Relaxed surfaces of ZnGeHgS4 (I-4)

Miller indices refer to the conventional cell with roughly a = 5.2 Å, c = 11.3 Å. A slab's termination, or an adsorbate's site, needn't be the most stable one. Unless it was free, the lattice is the bulk crystal's, which may come from another functional.

A (001) slab (6 Ge, 6 Hg, 24 S and 6 Zn atoms), relaxed in r2SCAN+rVV10 with the first 16 atoms held:
42
Lattice="5.2284 0 0 0 10.4567 0 0 0 31.0307" pbc="T T F"
Hg 0 2.614 12.7
Hg 0 7.843 12.7
S 3.716 1.209 14.175
S 1.513 4.02 14.175
S 3.716 6.437 14.175
S 1.513 9.248 14.175
Zn 0 0 15.515
Ge 2.614 2.614 15.515
Zn 0 5.228 15.515
Ge 2.614 7.843 15.515
S 1.209 1.513 16.855
S 4.02 3.716 16.855
S 1.209 6.741 16.855
S 4.02 8.944 16.855
Hg 2.614 0 18.33
Hg 2.614 5.228 18.33
Hg 2.614 -0.001 8.074
S 4.31 1.547 8.517
S 1.209 3.959 8.484
S 4.02 6.497 8.484
S 0.919 8.909 8.518
Ge 0 5.228 9.793
Zn 2.564 2.848 9.904
Zn 2.664 7.608 9.905
Ge 0 0 9.953
S 1.456 1.108 11.194
S 3.773 9.349 11.194
S 3.867 4.157 11.27
S 1.361 6.3 11.271
S 4.077 1.459 19.765
S 1.151 3.77 19.766
S 4.194 6.59 19.829
S 1.034 9.095 19.828
Zn 2.614 7.843 21.037
Ge 0.026 0.193 21.146
Ge 5.202 5.035 21.147
Zn 2.614 2.614 21.253
S 1.56 6.165 22.489
S 3.668 9.521 22.489
S 1.268 1.241 22.555
S 3.96 3.987 22.555
Hg 0 7.843 22.91

A (100) slab (4 Ge, 4 Hg, 16 S and 4 Zn atoms), relaxed in r2SCAN+rVV10:
28
Lattice="5.2284 0 0 0 11.2604 0 0 0 25.0079" pbc="T T F"
S 3.593 6.762 6.826
S 1.55 10.158 7.055
Hg 0.034 8.292 7.377
Zn 2.981 6.124 8.84
Ge 2.243 10.815 8.956
S 1.177 1.295 9.732
S 4.221 4.344 9.744
S 3.918 9.857 9.829
S 1.25 7.081 9.954
Hg 2.748 2.856 11.147
Ge 0.132 5.656 11.174
Zn 5.113 11.234 11.298
S 3.867 6.955 12.254
S 1.459 9.896 12.421
S 1.156 4.266 12.587
S 3.976 1.325 12.754
Zn 2.729 5.603 13.71
Ge 2.482 0.025 13.834
Hg 5.095 8.487 13.861
S 1.364 1.451 15.054
S 3.925 4.227 15.179
S 1.438 6.925 15.276
S 3.622 9.974 15.264
Ge 0.371 5.185 16.052
Zn 4.862 0.494 16.167
Hg 2.581 2.662 17.631
S 1.064 4.528 17.953
S 4.25 1.132 18.182

A (001) slab (6 Ge, 6 Hg, 24 S and 6 Zn atoms), relaxed in r2SCAN+rVV10 with the first 14 atoms held:
42
Lattice="5.2284 0 0 0 10.4567 0 0 0 29.5555" pbc="T T F"
S 3.716 1.209 12.7
S 1.513 4.02 12.7
S 3.716 6.437 12.7
S 1.513 9.248 12.7
Zn 0 0 14.04
Ge 2.614 2.614 14.04
Zn 0 5.228 14.04
Ge 2.614 7.843 14.04
S 1.209 1.513 15.38
S 4.02 3.716 15.38
S 1.209 6.741 15.38
S 4.02 8.944 15.38
Hg 2.614 0 16.855
Hg 2.614 5.228 16.855
S 3.786 1.003 6.899
S 1.442 4.226 6.899
S 4.498 7.088 7.281
S 0.731 8.597 7.28
Zn 2.614 2.614 8.089
Ge 4.936 0.019 8.428
Ge 0.292 5.209 8.428
Zn 2.614 7.842 8.688
S 1.286 1.131 9.538
S 3.942 4.098 9.538
S 1.537 6.261 9.964
S 3.691 9.424 9.964
Hg 0 2.614 11.196
Hg 0 7.843 11.212
S 4.194 1.362 18.349
S 1.031 3.863 18.343
S 4.067 6.689 18.3
S 1.159 8.995 18.297
Zn 2.612 2.617 19.556
Ge 0.021 5.413 19.666
Ge 5.206 10.268 19.668
Zn 2.613 7.843 19.801
S 1.563 0.947 21.006
S 3.662 4.288 21.011
S 1.254 6.466 21.088
S 3.963 9.227 21.092
Hg 5.223 2.613 21.443
Hg 1.532 8.762 23.539

A (103) slab (4 Ge, 4 Hg, 16 S and 4 Zn atoms), relaxed in r2SCAN+rVV10 with the first 12 atoms held:
28
Lattice="5.2284 0 0 -2.6142 9.6543 0 0 0 25.287" pbc="T T F"
Ge 0 3.283 10.388
S 1.405 4.96 10.834
Hg 0 7.049 11.15
S 1.513 9.051 11.529
Zn 2.614 1.16 11.913
S 3.823 3.17 12.119
S -1.513 6.767 13.168
Ge 2.614 8.691 13.437
S 1.405 0.712 13.883
Hg 0 2.802 14.199
S 1.513 4.804 14.578
Zn 0 6.567 14.962
S 1.325 5.713 6.955
S 1.091 9.296 6.961
Ge 0.312 7.429 7.661
Hg 2.844 1.375 8.429
S 4.149 3.581 8.429
Zn 2.633 5.307 8.867
S -1.405 7.441 8.983
S 1.06 1.316 10.109
S 1.32 8.503 15.187
S 3.66 2.487 16.157
Ge 2.555 4.413 16.547
S -1.19 6.101 16.9
Hg -2.123 8.246 17.552
Zn 0.159 2.279 17.762
S 1.374 4.132 18.315
S 0.322 0.425 18.934

A (112) slab (4 Ge, 4 Hg, 16 S and 4 Zn atoms), relaxed in r2SCAN+rVV10 with the first 10 atoms held:
28
Lattice="6.7355 0 0 0 7.394 0 0 0 26.5432" pbc="T T F"
Zn 2.677 0 12.378
Hg 6.045 1.849 12.378
Ge 2.677 3.697 12.378
S 3.915 5.47 12.933
S 0.584 3.912 13.124
S 3.679 1.924 13.293
S 0.501 7.179 13.251
Ge 0.648 0 15.468
Zn 0.648 3.697 15.468
Hg 4.016 5.546 15.468
S 4.371 7.265 6.937
Ge 4.609 7.392 8.961
Zn 4.706 3.566 9.695
Hg 1.253 5.785 9.739
S 5.956 1.709 9.768
S 2.633 0.329 10.09
S 5.614 5.601 10.064
S 2.461 3.538 10.155
S 1.866 1.766 16.1
S 5.285 0.231 16.195
S 5.201 3.5 16.338
S 1.634 5.633 16.413
Zn 5.821 7.27 18.392
Hg 1.656 2.515 18.578
Ge 5.207 3.776 18.573
S 3.222 4.089 19.424
S 6.146 1.885 19.496
S 6.384 5.41 19.46
